Relaxed crystal structures

Ga8O5(BO4)(BO3)3 (Cm), relaxed in r2SCANh:
{"group": "Cm", "cell": {"a": 15.115, "b": 5.722, "c": 10.809, "beta": 134.01}, "sites": [["Ga", "2a", 0, 0, 0], ["Ga", "2a", 0.0141, 0, 0.5553], ["Ga", "2a", 0.1479, 0, 0.4555], ["Ga", "2a", 0.8186, 0, 0.1644], ["Ga", "4b", 0.2425, 0.2491, 0.3238], ["Ga", "4b", 0.2457, 0.2474, 0.8312], ["B", "2a", 0.205, 0, 0.0427], ["B", "2a", 0.4915, 0, 0.0369], ["B", "2a", 0.4918, 0, 0.5977], ["B", "2a", 0.7286, 0, 0.5606], ["O", "2a", 0.0737, 0, 0.925], ["O", "2a", 0.1272, 0, 0.2448], ["O", "2a", 0.1938, 0, 0.6725], ["O", "2a", 0.2474, 0, 0.9543], ["O", "2a", 0.366, 0, 0.4779], ["O", "2a", 0.6143, 0, 0.1747], ["O", "2a", 0.7504, 0, 0.7057], ["O", "2a", 0.7856, 0, 0.9689], ["O", "2a", 0.8493, 0, 0.425], ["O", "2a", 0.988, 0, 0.3556], ["O", "4b", 0.0583, 0.2952, 0.6596], ["O", "4b", 0.2177, 0.2926, 0.4859], ["O", "4b", 0.2584, 0.2129, 0.1619], ["O", "4b", 0.4264, 0.2081, 0.9644]]}

NaAgGa2O4 (I-4), relaxed in r2SCAN:
{"group": "I-4", "cell": {"a": 5.1, "c": 8.152}, "sites": [["Na", "2a", 0, 0, 0], ["Ag", "2c", 0, 0.5, 0.25], ["Ga", "2b", 0, 0, 0.5], ["Ga", "2d", 0, 0.5, 0.75], ["O", "8g", 0.1694, 0.2536, 0.6226]]}

NaAgGa2O4 (P-3m1), relaxed in r2SCAN:
{"group": "P-3m1", "cell": {"a": 2.98, "c": 11.525}, "sites": [["Ag", "1a", 0, 0, 0], ["Na", "1b", 0, 0, 0.5], ["Ga", "2d", "1/3", "2/3", 0.2691], ["O", "2c", 0, 0, 0.1826], ["O", "2d", "1/3", "2/3", 0.639]]}

Bi2Ga4O9 (P21212), relaxed in r2SCAN:
{"group": "P2_12_12", "cell": {"a": 7.951, "b": 8.311, "c": 5.907}, "sites": [["Bi", "4c", 0.1746, 0.3295, 0.9912], ["Ga", "2a", 0, 0, 0.2616], ["Ga", "2a", 0, 0, 0.7452], ["Ga", "4c", 0.1485, 0.6629, 0.5068], ["O", "2b", 0, 0.5, 0.5443], ["O", "4c", 0.1478, 0.0681, 0.0042], ["O", "4c", 0.1327, 0.0922, 0.5028], ["O", "4c", 0.1271, 0.7893, 0.2469], ["O", "4c", 0.1323, 0.7959, 0.7599]]}
